Relaxed point defects in CaB2C4 (Amm2)

Each is one defect in a periodic cell, named by the atoms that it adds and removes. Nearby atoms may have rearranged, and its site needn't be the most stable one. Unless it was free, the lattice is the bulk crystal's, which may come from another functional.

One Ca vacancy (B24C48Ca11, charge -2), loosely relaxed in r2SCAN+rVV10:
83
Lattice="-4.3672 0 9.1138 -4.3672 7.9189 -4.5569 -4.3672 -7.9189 -4.5569" pbc="T T T"
C -6.53 -2.701 -6.059
C -6.528 -0.003 -6.147
C -6.533 2.696 -6.061
C -6.563 -3.966 -5.323
B -6.539 -1.333 -5.347
B -6.529 1.329 -5.349
C -6.565 3.961 -5.324
Ca -8.731 -0.007 -4.578
Ca -4.367 0.003 -4.477
C -6.569 -3.964 -3.862
C -6.567 3.962 -3.863
C -6.552 -1.265 -3.783
C -6.552 1.263 -3.785
B -6.582 -5.306 -3.068
B -6.544 -2.632 -3.065
B -6.546 2.63 -3.066
B -6.583 5.302 -3.068
C -10.865 -0.004 -3.035
C -6.56 -0.001 -3.048
Ca -4.364 -4.061 -2.257
Ca -4.363 4.056 -2.258
Ca -8.733 -3.961 -2.204
Ca -8.73 3.958 -2.206
C -10.856 0.001 -1.587
C -6.555 0 -1.587
C -2.244 0.001 -1.592
C -6.562 -5.228 -1.5
C -6.54 -2.7 -1.503
C -2.211 -2.692 -1.499
C -6.537 2.698 -1.505
C -2.21 2.686 -1.496
C -6.562 5.222 -1.501
B -6.568 -6.595 -0.785
C -6.543 -3.965 -0.768
B -10.924 -1.315 -0.776
B -6.549 -1.332 -0.789
B -2.178 -1.317 -0.779
B -10.925 1.316 -0.775
B -6.549 1.332 -0.787
B -2.183 1.314 -0.771
C -6.542 3.961 -0.766
B -6.566 6.589 -0.786
Ca -8.731 -0.002 0.061
Ca -4.369 0 0.056
C -6.55 -3.965 0.695
C -6.55 3.96 0.696
C -6.523 -6.66 0.775
C -10.879 -1.26 0.776
C -6.552 -1.267 0.772
C -2.222 -1.263 0.774
C -10.881 1.255 0.776
C -6.551 1.263 0.774
C -2.222 1.255 0.782
C -6.523 6.653 0.774
B -6.536 -5.297 1.495
B -10.876 -2.617 1.489
B -6.557 -2.632 1.493
C -10.91 -0.003 1.501
C -6.551 -0.002 1.508
C -2.189 -0.006 1.501
B -10.874 2.612 1.488
B -6.557 2.628 1.496
B -6.536 5.292 1.498
Ca -8.733 -4.033 2.394
Ca -8.734 4.027 2.397
C -6.547 -0.002 2.969
C -2.21 -0.003 2.967
C -6.533 -5.232 3.058
C -6.552 -2.701 3.053
C -6.552 2.695 3.056
C -6.535 5.23 3.061
C -6.544 -3.967 3.792
B -6.545 -1.333 3.77
B -6.547 1.327 3.774
C -6.542 3.963 3.793
Ca -4.358 0.001 4.73
C -6.534 -3.965 5.253
C -6.563 -1.269 5.329
C -6.562 1.265 5.334
C -6.534 3.96 5.253
B -6.563 -2.631 6.052
C -6.583 -0.004 6.076
B -6.564 2.628 6.055

One Ca vacancy (B24C48Ca11, charge -1, atomic moments summing to 0.5 μB), loosely relaxed in r2SCAN+rVV10:
83
Lattice="-4.3672 0 9.1138 -4.3672 7.9189 -4.5569 -4.3672 -7.9189 -4.5569" pbc="T T T"
C -6.531 -2.701 -6.054
C -6.53 -0.002 -6.14
C -6.531 2.696 -6.054
C -6.56 -3.965 -5.321
B -6.535 -1.329 -5.34
B -6.537 1.326 -5.339
C -6.56 3.961 -5.32
Ca -8.733 -0.002 -4.577
Ca -4.362 -0.002 -4.492
C -6.564 -3.965 -3.861
C -6.564 3.961 -3.86
C -6.552 -1.265 -3.781
C -6.552 1.26 -3.78
B -6.577 -5.301 -3.066
B -6.548 -2.633 -3.062
B -6.546 2.629 -3.063
B -6.577 5.298 -3.066
C -10.865 -0.002 -3.037
C -6.558 -0.003 -3.043
Ca -4.363 -4.045 -2.268
Ca -4.363 4.037 -2.269
Ca -8.737 -3.957 -2.207
Ca -8.738 3.955 -2.207
C -10.853 -0.002 -1.589
C -6.555 -0.002 -1.583
C -2.246 -0.002 -1.589
C -6.56 -5.227 -1.504
C -6.535 -2.702 -1.504
C -2.206 -2.691 -1.498
C -6.535 2.697 -1.504
C -2.206 2.687 -1.499
C -6.56 5.223 -1.503
B -6.563 -6.595 -0.786
C -6.543 -3.964 -0.766
B -10.935 -1.316 -0.781
B -6.549 -1.334 -0.785
B -2.17 -1.319 -0.782
B -10.935 1.312 -0.78
B -6.548 1.331 -0.785
B -2.17 1.315 -0.783
C -6.543 3.96 -0.767
B -6.564 6.591 -0.786
Ca -4.373 -0.004 0.048
Ca -8.729 -0.003 0.054
C -6.55 -3.964 0.695
C -6.55 3.96 0.695
C -6.523 -6.659 0.774
C -10.896 -1.259 0.785
C -6.55 -1.266 0.775
C -2.199 -1.257 0.777
C -10.896 1.255 0.786
C -6.549 1.261 0.776
C -2.2 1.254 0.776
C -6.523 6.655 0.774
B -6.536 -5.298 1.494
B -10.882 -2.621 1.493
B -6.558 -2.632 1.494
C -10.919 -0.002 1.511
C -6.549 -0.002 1.514
C -2.18 -0.002 1.506
B -10.883 2.617 1.493
B -6.559 2.629 1.493
B -6.535 5.294 1.494
Ca -8.729 -4.038 2.375
Ca -8.729 4.032 2.38
C -6.544 -0.002 2.974
C -2.208 -0.002 2.969
C -6.541 -5.235 3.059
C -6.555 -2.703 3.057
C -6.555 2.699 3.056
C -6.542 5.231 3.059
C -6.546 -3.968 3.793
B -6.546 -1.335 3.773
B -6.546 1.331 3.772
C -6.546 3.964 3.793
Ca -4.361 -0.001 4.726
C -6.537 -3.964 5.254
C -6.564 -1.267 5.333
C -6.564 1.263 5.333
C -6.537 3.96 5.253
B -6.568 -2.63 6.05
B -6.567 2.626 6.049
C -6.589 -0.002 6.08

One B vacancy (B23C48Ca12, charge +1), loosely relaxed in r2SCAN+rVV10:
83
Lattice="-4.3672 0 9.1138 -4.3672 7.9189 -4.5569 -4.3672 -7.9189 -4.5569" pbc="T T T"
Ca -8.738 -0.003 -9.065
C -6.555 -0.129 -6.195
C -6.544 -2.702 -6.066
C -6.542 2.795 -6.111
C -6.546 -3.959 -5.314
B -6.552 -1.335 -5.305
C -6.547 3.935 -5.298
Ca -8.698 0.102 -4.557
Ca -4.4 0.107 -4.574
C -6.555 -3.964 -3.857
C -6.55 -1.288 -3.772
C -6.552 3.971 -3.847
C -6.543 1.251 -3.657
B -6.548 -5.295 -3.061
B -6.566 -2.639 -3.053
C -6.547 -0.026 -3.068
B -6.552 2.642 -3.092
B -6.548 5.295 -3.059
C -10.891 -0.001 -3.046
Ca -8.735 -3.978 -2.207
Ca -4.39 -3.921 -2.22
Ca -8.741 3.976 -2.201
Ca -4.36 3.959 -2.202
C -10.907 -0.001 -1.586
C -6.548 0.003 -1.574
C -2.198 -0.007 -1.584
C -6.546 -5.227 -1.499
C -6.561 -2.702 -1.497
C -2.184 -2.701 -1.51
C -6.55 2.683 -1.505
C -2.183 2.695 -1.503
C -6.542 5.226 -1.503
B -6.557 -6.59 -0.783
C -6.554 -3.965 -0.763
B -10.914 -1.328 -0.793
B -6.55 -1.34 -0.788
B -2.188 -1.337 -0.77
B -10.913 1.325 -0.789
B -6.55 1.325 -0.784
B -2.188 1.328 -0.779
C -6.547 3.959 -0.782
B -6.528 6.589 -0.782
Ca -8.726 -0.018 0.052
Ca -4.367 0.002 0.082
C -6.549 -3.963 0.697
C -6.544 3.954 0.683
C -6.539 -6.657 0.778
C -10.918 -1.276 0.775
C -6.551 -1.266 0.779
C -2.179 -1.264 0.781
C -10.914 1.258 0.763
C -6.555 1.261 0.778
C -2.179 1.26 0.78
C -6.511 6.656 0.776
B -6.543 -5.294 1.495
B -10.915 -2.63 1.493
B -6.556 -2.635 1.5
C -10.918 0.018 1.52
C -6.554 -0.003 1.512
C -2.178 -0.001 1.516
B -10.917 2.585 1.51
B -6.554 2.627 1.49
B -6.524 5.29 1.487
Ca -8.73 -3.98 2.334
Ca -8.703 4.005 2.328
C -6.554 -0.004 2.973
C -2.178 -0.001 2.974
C -6.545 -5.229 3.058
C -6.562 -2.706 3.068
C -6.554 2.692 3.054
C -6.537 5.218 3.055
C -6.557 -3.976 3.803
B -6.572 -1.336 3.777
B -6.541 1.328 3.773
C -6.549 3.956 3.792
Ca -4.364 -0.015 4.644
C -6.554 3.956 5.25
C -6.555 -3.963 5.269
C -6.583 -1.267 5.334
C -6.559 1.259 5.335
B -6.562 -2.631 6.056
C -6.576 -0.006 6.071
B -6.556 2.626 6.051

One B vacancy (B23C48Ca12, charge -1, atomic moments summing to 1.3 μB), loosely relaxed in r2SCAN+rVV10:
83
Lattice="-4.3672 0 9.1138 -4.3672 7.9189 -4.5569 -4.3672 -7.9189 -4.5569" pbc="T T T"
Ca -8.733 -0.017 -9.051
C -6.575 -0.115 -6.204
C -6.554 -2.722 -6.062
C -6.446 2.742 -6.068
C -6.549 -3.976 -5.318
B -6.554 -1.359 -5.329
C -6.513 3.952 -5.319
Ca -8.609 0.217 -4.678
Ca -4.58 0.368 -4.72
C -6.53 -3.965 -3.857
C -6.536 3.958 -3.853
C -6.554 -1.264 -3.771
C -6.618 1.247 -3.652
B -6.534 -5.296 -3.062
B -6.528 -2.626 -3.061
B -6.56 2.626 -3.056
B -6.55 5.287 -3.063
C -10.871 -0.003 -3.048
C -6.575 -0.014 -3.005
Ca -8.707 -3.951 -2.215
Ca -4.331 -3.974 -2.204
Ca -8.73 3.942 -2.207
Ca -4.371 3.952 -2.206
C -10.908 -0.006 -1.588
C -2.217 -0.003 -1.587
C -6.537 -5.227 -1.501
C -6.527 -2.709 -1.496
C -2.182 -2.688 -1.503
C -6.557 -0.019 -1.538
C -6.55 2.695 -1.485
C -2.188 2.685 -1.505
C -6.544 5.221 -1.5
B -6.567 -6.591 -0.783
C -6.533 -3.967 -0.759
B -6.546 -1.351 -0.763
B -10.911 -1.345 -0.802
B -2.198 -1.329 -0.781
B -10.92 1.321 -0.777
B -6.556 1.325 -0.768
B -2.195 1.324 -0.785
C -6.539 3.96 -0.758
B -6.515 6.588 -0.783
Ca -8.743 -0.018 0.072
Ca -4.371 -0.009 0.068
C -6.549 -3.969 0.704
C -10.927 -1.296 0.75
C -6.526 3.958 0.701
C -6.541 -6.662 0.772
C -6.551 -1.273 0.794
C -2.186 -1.262 0.779
C -10.919 1.247 0.776
C -6.549 1.255 0.789
C -2.183 1.257 0.776
C -6.487 6.66 0.77
B -6.552 -5.301 1.499
B -10.923 -2.645 1.487
B -6.55 -2.638 1.506
C -10.929 -0.032 1.504
C -6.556 -0.008 1.525
C -2.19 -0.003 1.517
B -10.881 2.6 1.516
B -6.531 2.624 1.496
B -6.509 5.293 1.488
Ca -8.713 4.001 2.331
Ca -8.738 -3.958 2.363
C -6.569 -0.004 2.983
C -2.194 0 2.976
C -6.522 5.211 3.046
C -6.55 -5.231 3.06
C -6.565 -2.705 3.066
C -6.525 2.692 3.053
C -6.556 -3.97 3.801
B -6.619 -1.332 3.781
B -6.539 1.326 3.772
C -6.53 3.951 3.789
Ca -4.375 -0.042 4.673
C -6.545 3.945 5.248
C -6.54 -3.971 5.264
C -6.629 -1.263 5.332
C -6.582 1.255 5.327
B -6.556 2.614 6.047
B -6.563 -2.628 6.052
C -6.626 -0.006 6.064

One B vacancy (B23C48Ca12, charge -3), relaxed in r2SCAN+rVV10:
83
Lattice="-4.3672 0 9.1138 -4.3672 7.9189 -4.5569 -4.3672 -7.9189 -4.5569" pbc="T T T"
C -6.596 -2.713 -6.066
C -7.04 2.744 -6.05
B -6.321 -1.361 -5.369
C -6.632 -3.969 -5.324
C -6.749 3.944 -5.333
Ca -8.132 0.677 -5.031
C -6.656 -3.962 -3.865
C -6.675 3.963 -3.851
C -6.409 -1.264 -3.793
C -6.246 1.259 -3.661
B -6.624 -5.293 -3.059
B -6.623 -2.612 -3.081
B -6.537 2.621 -3.064
B -6.596 5.287 -3.057
C -10.774 -0.013 -3.042
C -6.406 0 -3.02
Ca -4.468 -3.782 -2.282
Ca -8.809 -3.904 -2.209
Ca -8.748 3.909 -2.181
Ca -4.416 3.944 -2.234
C -10.904 -0.015 -1.581
C -6.585 -0.015 -1.559
C -2.171 -0.007 -1.584
C -6.597 -5.225 -1.501
C -6.653 -2.695 -1.503
C -2.184 -2.698 -1.501
C -6.562 2.692 -1.485
C -2.23 2.686 -1.506
C -6.534 5.223 -1.49
B -6.477 -6.593 -0.778
C -6.625 -3.962 -0.769
B -11.009 -1.352 -0.79
B -6.619 -1.338 -0.77
B -2.177 -1.342 -0.782
B -10.958 1.313 -0.775
B -6.582 1.316 -0.771
B -2.214 1.325 -0.785
C -6.581 3.955 -0.754
B -6.412 6.591 -0.769
Ca -4.374 -0.028 0.035
Ca -0.036 0.004 0.027
Ca -8.782 -0.011 0.335
C -6.61 -3.967 0.7
C -6.65 3.949 0.705
C -6.417 -6.667 0.777
C -11.087 -1.303 0.763
C -6.545 -1.273 0.791
C -2.203 -1.261 0.781
C -11.017 1.24 0.79
C -6.535 1.248 0.787
C -2.22 1.26 0.776
C -6.44 6.646 0.784
B -6.558 -5.307 1.494
B -10.999 -2.657 1.479
B -6.567 -2.64 1.504
C -10.916 -0.047 1.516
C -6.481 -0.011 1.525
C -2.176 -0.002 1.52
B -11.103 2.608 1.529
B -6.594 2.614 1.5
B -6.632 5.284 1.495
Ca -8.769 -3.916 2.389
Ca -8.883 3.735 2.48
C -10.318 -0.149 2.814
C -6.407 -0.011 2.983
C -2.083 0.002 2.978
C -6.589 -5.234 3.061
C -6.537 -2.71 3.066
C -6.556 2.678 3.056
C -6.659 5.199 3.053
C -6.57 -3.973 3.805
B -6.471 -1.339 3.781
B -6.422 1.318 3.775
C -6.619 3.94 3.786
Ca -8.705 0.14 4.516
Ca -4.251 -0.039 4.682
C -6.599 3.938 5.249
C -6.583 -3.98 5.271
C -6.488 -1.271 5.336
C -6.441 1.253 5.333
B -6.543 2.611 6.049
B -6.539 -2.633 6.06
C -6.486 -0.01 6.07

One B vacancy (B23C48Ca12, charge -2, atomic moments summing to 0.8 μB), loosely relaxed in r2SCAN+rVV10:
83
Lattice="-4.3672 0 9.1138 -4.3672 7.9189 -4.5569 -4.3672 -7.9189 -4.5569" pbc="T T T"
C -6.272 -0.131 -6.237
C -6.558 -2.713 -6.068
C -6.83 2.715 -6.054
C -6.591 -3.968 -5.328
B -6.455 -1.352 -5.334
C -6.681 3.935 -5.312
Ca -8.342 0.565 -4.891
Ca -4.378 7.912 -4.532
C -6.627 -3.96 -3.865
C -6.499 -1.262 -3.776
C -6.608 3.962 -3.846
C -6.364 1.26 -3.635
B -6.595 -5.291 -3.063
B -6.625 -2.62 -3.069
C -10.78 -0.01 -3.057
B -6.561 5.292 -3.056
C -6.482 -0.008 -3.014
B -6.529 2.634 -3.05
Ca -4.444 -3.838 -2.267
Ca -4.387 3.949 -2.2
Ca -8.735 3.955 -2.165
C -10.884 -0.014 -1.594
C -2.185 -0.011 -1.583
C -6.575 -5.223 -1.503
C -6.626 -2.698 -1.499
C -2.223 -2.705 -1.496
C -6.558 -0.013 -1.546
C -6.556 2.696 -1.482
C -2.204 2.685 -1.504
C -6.519 5.225 -1.494
B -6.508 -6.59 -0.785
C -6.596 -3.963 -0.766
B -10.957 -1.349 -0.804
B -6.582 -1.343 -0.766
B -2.194 -1.341 -0.777
B -10.926 1.315 -0.792
B -6.566 1.324 -0.769
B -2.199 1.323 -0.786
C -6.567 3.961 -0.758
B -6.423 6.594 -0.777
Ca -8.755 -0.022 0.114
Ca -4.373 -0.001 0.091
C -6.578 -3.967 0.699
C -10.976 -1.295 0.746
C -6.626 3.956 0.701
C -6.436 -6.664 0.769
C -6.555 -1.273 0.793
C -2.181 -1.261 0.78
C -10.96 1.244 0.765
C -6.564 1.255 0.788
C -2.19 1.264 0.773
C -6.43 6.651 0.775
B -6.53 -5.303 1.492
B -10.947 -2.646 1.481
B -6.561 -2.64 1.505
C -10.894 -0.031 1.491
C -6.532 -0.007 1.523
C -2.159 0.002 1.513
B -11.04 2.589 1.519
B -6.6 2.62 1.498
B -6.596 5.288 1.489
Ca -8.745 -3.962 2.373
Ca -8.832 3.845 2.422
Ca -4.423 3.973 2.352
C -6.477 -0.01 2.983
C -2.103 0.004 2.974
C -6.624 5.205 3.046
C -6.556 -5.233 3.056
C -6.547 -2.71 3.068
C -6.573 2.684 3.056
C -6.57 -3.974 3.8
B -6.514 -1.339 3.783
B -6.474 1.32 3.776
C -6.607 3.946 3.788
Ca -8.755 0.144 4.519
Ca -4.282 -0.043 4.699
C -6.584 3.941 5.249
C -6.602 -3.981 5.268
C -6.537 -1.275 5.339
C -6.491 1.25 5.334
B -6.548 2.614 6.05
B -6.571 -2.642 6.059
C -6.532 -0.013 6.069

One C vacancy (B24C47Ca12, charge +2), loosely relaxed in r2SCAN+rVV10:
83
Lattice="-4.3672 0 9.1138 -4.3672 7.9189 -4.5569 -4.3672 -7.9189 -4.5569" pbc="T T T"
Ca -8.714 0.077 -8.983
C -6.548 -2.706 -6.055
C -6.549 -0.013 -6.129
C -6.546 2.659 -6.114
C -6.546 -3.977 -5.312
B -6.546 -1.37 -5.311
B -6.551 1.32 -5.332
C -6.544 3.946 -5.349
Ca -8.747 -0.025 -4.463
Ca -4.351 -0.006 -4.444
C -6.55 -3.964 -3.857
C -6.543 3.943 -3.887
C -6.551 -1.265 -3.77
C -6.554 1.258 -3.793
B -6.554 -5.297 -3.059
B -6.562 -2.633 -3.057
B -6.554 2.623 -3.073
B -6.535 5.283 -3.079
C -10.925 0.011 -3.035
C -6.561 -0.004 -3.041
Ca -8.731 -3.965 -2.221
Ca -4.39 -3.932 -2.187
Ca -4.375 3.93 -2.184
Ca -8.718 3.984 -2.245
C -6.575 0.004 -1.588
C -2.16 -0.008 -1.584
C -6.553 -5.222 -1.498
C -6.571 -2.695 -1.498
C -2.175 -2.709 -1.513
C -10.918 0.014 -1.54
C -6.563 2.702 -1.509
C -2.177 2.69 -1.499
C -6.547 5.22 -1.508
B -10.917 1.385 -0.924
B -6.545 -6.588 -0.788
C -6.566 -3.958 -0.764
B -10.912 -1.341 -0.781
B -6.583 -1.327 -0.787
B -2.157 -1.338 -0.786
B -6.556 1.341 -0.791
B -2.179 1.323 -0.783
C -6.559 3.963 -0.766
B -6.553 6.587 -0.784
Ca -4.366 -0.012 0.061
Ca -8.75 0.082 0.133
C -6.557 -3.953 0.695
C -6.554 3.969 0.695
C -6.549 -6.656 0.781
C -10.914 -1.27 0.784
C -6.573 -1.254 0.775
C -2.162 -1.267 0.772
C -6.547 1.272 0.779
C -2.187 1.259 0.778
C -6.557 6.666 0.792
B -6.544 -5.29 1.473
B -10.925 -2.668 1.514
B -6.562 -2.617 1.48
C -6.552 0.011 1.515
C -2.183 -0.004 1.513
B -6.55 2.637 1.492
B -10.918 2.692 1.482
B -6.542 5.301 1.496
C -10.916 -0.177 1.615
Ca -8.738 -3.981 2.329
Ca -8.71 4.003 2.362
C -6.541 -5.182 3.048
C -6.552 -2.681 3.048
C -6.559 0.011 2.973
C -2.177 -0.003 2.974
C -6.549 2.709 3.059
C -6.537 5.234 3.064
C -6.546 -3.918 3.769
B -6.55 -1.317 3.772
B -6.555 1.34 3.772
C -6.542 3.96 3.799
Ca -4.363 0.017 4.603
C -6.551 -3.966 5.221
C -6.536 -1.268 5.326
C -6.543 1.257 5.332
C -6.554 3.951 5.255
B -6.548 -2.633 6.056
C -6.53 -0.005 6.073
B -6.552 2.616 6.056

One C vacancy (B24C47Ca12, charge +4), loosely relaxed in r2SCAN+rVV10:
83
Lattice="-4.3672 0 9.1138 -4.3672 7.9189 -4.5569 -4.3672 -7.9189 -4.5569" pbc="T T T"
C -6.533 -2.75 -6.068
C -6.532 2.749 -6.069
C -6.54 -4.039 -5.32
C -6.54 4.038 -5.322
B -6.541 -1.743 -5.03
B -6.539 1.741 -5.032
Ca -8.756 0 -4.496
Ca -4.334 -0.001 -4.491
C -6.548 -3.994 -3.865
C -6.548 3.992 -3.867
C -6.549 -1.22 -3.717
C -6.548 1.219 -3.717
B -6.537 -5.31 -3.055
B -6.565 -2.676 -3.069
C -10.916 -0.001 -3.053
B -6.562 2.676 -3.069
B -6.538 5.308 -3.056
C -6.541 0 -2.966
Ca -4.378 -3.938 -2.171
Ca -4.379 3.936 -2.173
C -10.91 -0.001 -1.582
C -6.524 -0.001 -1.556
C -2.224 0 -1.589
C -6.536 -5.227 -1.498
C -6.563 -2.697 -1.505
C -2.19 -2.665 -1.511
C -6.562 2.696 -1.506
C -2.19 2.664 -1.511
C -6.536 5.225 -1.499
B -10.91 -1.343 -0.858
B -10.911 1.342 -0.858
B -6.538 -6.589 -0.786
C -6.554 -3.972 -0.767
B -6.533 -1.351 -0.769
B -2.215 -1.316 -0.784
B -2.215 1.316 -0.783
B -6.534 1.35 -0.77
C -6.555 3.97 -0.767
B -6.537 6.587 -0.787
Ca -0.064 -0.001 -0.055
Ca -8.677 -0.003 -0.025
Ca -4.359 -0.001 0.128
C -6.548 -3.958 0.695
C -6.547 3.956 0.695
C -6.539 -6.66 0.778
C -10.92 -1.278 0.799
C -6.56 -1.271 0.779
C -2.177 -1.257 0.776
C -10.92 1.277 0.799
C -6.56 1.269 0.779
C -2.177 1.255 0.777
C -6.538 6.658 0.778
C -10.925 -0.001 1.162
B -6.524 -5.298 1.483
B -10.914 -2.659 1.494
B -6.572 -2.63 1.494
C -6.569 -0.001 1.514
C -2.165 -0.002 1.515
B -6.571 2.629 1.494
B -10.915 2.658 1.493
B -6.524 5.297 1.483
Ca -8.711 -4.034 2.323
Ca -8.712 4.03 2.325
Ca -4.373 -3.882 2.366
Ca -4.373 3.883 2.365
C -6.581 -0.001 2.966
C -2.156 -0.001 2.976
C -6.531 -5.207 3.06
C -6.578 -2.703 3.059
C -6.578 2.702 3.059
C -6.531 5.206 3.06
C -6.558 -3.951 3.796
B -6.568 -1.335 3.765
B -6.569 1.334 3.765
C -6.558 3.951 3.797
Ca -4.369 0.001 4.587
C -6.56 -3.955 5.26
C -6.559 -1.259 5.325
C -6.56 1.258 5.325
C -6.56 3.954 5.261
B -6.564 -2.614 6.043
B -6.565 2.613 6.044
C -6.558 0 6.066

One C vacancy (B24C47Ca12, charge -2), loosely relaxed in r2SCAN+rVV10:
83
Lattice="-4.3672 0 9.1138 -4.3672 7.9189 -4.5569 -4.3672 -7.9189 -4.5569" pbc="T T T"
C -6.567 0.272 -6.252
C -6.531 -2.592 -6.168
C -6.578 2.799 -5.94
B -6.571 -1.172 -5.503
C -6.548 -3.873 -5.401
C -6.561 4.041 -5.25
B -6.568 1.443 -5.248
Ca -4.375 0.029 -4.509
Ca -8.76 0.097 -4.386
Ca -4.459 -7.852 -4.288
C -6.554 -3.893 -3.932
C -6.559 -1.18 -3.881
C -6.551 4.03 -3.795
C -6.536 1.319 -3.738
B -6.57 -5.241 -3.112
B -6.552 -2.563 -3.143
C -6.533 0.036 -3.058
B -6.521 2.679 -3.032
B -6.58 5.356 -3.009
C -10.922 0.142 -2.869
Ca -8.729 -3.952 -2.241
Ca -4.37 -3.947 -2.181
Ca -8.738 3.91 -2.186
Ca -4.363 4.053 -2.214
C -6.554 -2.663 -1.559
C -6.503 0.006 -1.596
C -2.219 0.025 -1.586
C -6.571 -5.186 -1.544
C -2.183 -2.659 -1.484
C -6.511 2.715 -1.496
C -2.202 2.746 -1.544
C -6.562 5.272 -1.448
B -10.905 0.922 -1.253
B -6.582 -6.555 -0.797
C -6.56 -3.93 -0.813
B -10.96 -1.822 -0.759
B -6.512 -1.329 -0.802
B -2.198 -1.294 -0.775
B -6.499 1.332 -0.795
B -2.225 1.376 -0.805
C -6.539 3.974 -0.771
B -6.556 6.647 -0.707
Ca -4.36 -0.003 0.042
Ca -8.609 -0.018 0.255
C -10.899 0.268 0.269
C -10.911 -1.181 0.471
C -6.552 -3.945 0.657
C -6.556 3.945 0.667
C -6.567 -6.612 0.761
C -6.466 -1.292 0.769
C -2.238 -1.224 0.791
C -6.465 1.236 0.762
C -2.259 1.305 0.76
C -6.542 6.727 0.898
B -6.552 -5.268 1.438
B -10.894 -2.549 1.367
B -6.571 5.272 1.423
B -6.526 -2.653 1.493
C -6.449 -0.035 1.507
C -2.266 0.04 1.523
C -10.914 0.986 1.51
B -6.531 2.588 1.463
B -10.942 2.55 1.642
Ca -8.714 -4.003 2.343
Ca -8.768 3.879 2.355
C -6.588 5.021 2.919
C -6.548 -5.394 3.013
C -6.502 -0.079 2.967
C -2.226 0.036 2.986
C -6.535 2.586 3.017
C -6.54 -2.812 3.072
C -6.561 3.815 3.735
C -6.555 -4.117 3.807
B -6.534 -1.418 3.776
B -6.524 1.246 3.757
Ca -4.344 -0.004 4.738
C -6.55 3.96 5.189
C -6.566 -4.086 5.281
C -6.564 -1.309 5.338
C -6.56 1.241 5.315
B -6.566 2.633 6.018
B -6.557 -2.684 6.057
C -6.571 -0.022 6.069

One C vacancy (B24C47Ca12, charge +3, atomic moments summing to 0.6 μB), loosely relaxed in r2SCAN+rVV10:
83
Lattice="-4.3672 0 9.1138 -4.3672 7.9189 -4.5569 -4.3672 -7.9189 -4.5569" pbc="T T T"
C -6.524 -2.729 -6.072
C -6.524 2.728 -6.072
C -6.531 -4.016 -5.317
C -6.531 4.015 -5.317
B -6.544 -1.628 -5.124
B -6.543 1.626 -5.125
Ca -8.78 0.001 -4.511
C -6.536 -3.985 -3.863
C -6.535 3.983 -3.864
C -6.547 -1.233 -3.734
C -6.547 1.232 -3.734
B -6.538 -5.307 -3.055
B -6.55 -2.669 -3.066
B -6.549 2.668 -3.066
B -6.538 5.306 -3.056
C -10.914 -0.001 -3.045
C -6.553 -0.001 -2.985
Ca -4.37 -3.951 -2.182
Ca -4.37 3.952 -2.183
C -10.921 -0.001 -1.572
C -6.556 -0.001 -1.565
C -2.225 -0.001 -1.588
C -6.535 -5.229 -1.497
C -6.555 -2.7 -1.508
C -2.181 -2.678 -1.507
C -6.554 2.698 -1.508
C -2.181 2.676 -1.507
C -6.535 5.228 -1.497
B -6.546 -6.591 -0.781
C -6.546 -3.971 -0.767
B -6.554 -1.35 -0.776
B -10.92 -1.341 -0.825
B -2.213 -1.321 -0.782
B -10.921 1.34 -0.825
B -6.555 1.349 -0.776
B -2.212 1.32 -0.782
C -6.546 3.97 -0.767
B -6.545 6.589 -0.781
Ca -8.712 -0.001 0.028
Ca -0.059 -0.002 0.008
Ca -4.372 0.001 0.099
C -6.539 -3.959 0.692
C -6.539 3.958 0.693
C -6.537 -6.658 0.784
C -10.929 -1.267 0.795
C -6.566 -1.269 0.776
C -2.191 -1.258 0.777
C -10.93 1.265 0.795
C -6.566 1.268 0.776
C -2.191 1.257 0.777
C -6.536 6.657 0.784
C -10.938 -0.001 1.307
B -6.522 -5.294 1.488
B -10.907 -2.649 1.486
B -6.56 -2.631 1.492
C -6.569 -0.001 1.513
C -2.189 -0.001 1.517
B -10.908 2.648 1.486
B -6.56 2.63 1.492
B -6.522 5.293 1.488
Ca -8.706 -4.01 2.326
Ca -8.706 4.006 2.326
Ca -4.369 -3.9 2.356
Ca -4.369 3.9 2.354
C -6.574 -0.001 2.965
C -2.178 -0.001 2.977
C -6.528 -5.214 3.059
C -6.563 -2.699 3.056
C -6.562 2.698 3.057
C -6.529 5.213 3.059
C -6.548 -3.953 3.791
B -6.562 -1.334 3.768
B -6.564 1.333 3.768
C -6.547 3.952 3.791
Ca -8.704 -0.004 4.585
Ca -4.374 -0.001 4.612
C -6.548 -3.959 5.255
C -6.567 -1.261 5.328
C -6.568 1.259 5.328
C -6.548 3.957 5.255
B -6.557 -2.621 6.045
B -6.558 2.62 6.045
C -6.574 -0.001 6.067
